Relaxed point defects in DyRu2SiC (Cmcm)

Each is one defect in a periodic cell, named by the atoms that it adds and removes. Nearby atoms may have rearranged, and its site needn't be the most stable one. Unless it was free, the lattice is the bulk crystal's, which may come from another functional.

One interstitial H atom (C4Dy4HRu8Si4), relaxed in r2SCAN with the lattice free:
21
Lattice="7.5599 0 0.0004 -9.4499 -5.5528 -0.0155 18.8994 -0.0195 -7.1435" pbc="T T T"
Ru 13.213 -3.7 -6.79
Ru 16.983 -3.735 -6.763
Si 11.326 -2.982 -5.376
Si 15.09 -2.974 -5.367
Dy 20.765 -0.514 -5.383
Dy 16.991 -0.473 -5.343
Ru 5.64 -3.733 -4.025
Ru 9.436 -3.71 -4.002
C 1.868 -5.525 -3.604
C 5.647 -5.544 -3.617
Ru 7.555 -1.802 -3.197
Ru 11.299 -1.79 -3.195
Si 5.644 -2.573 -1.93
Dy -0.021 -5.006 -1.816
Dy 3.756 -4.993 -1.833
Si 1.871 -2.525 -1.801
Ru -0.078 -1.779 -0.418
Ru 3.814 -1.756 -0.415
H -1.917 -1.786 -0.062
C -5.709 -5.486 -0.036
C -1.893 -5.514 -0.035
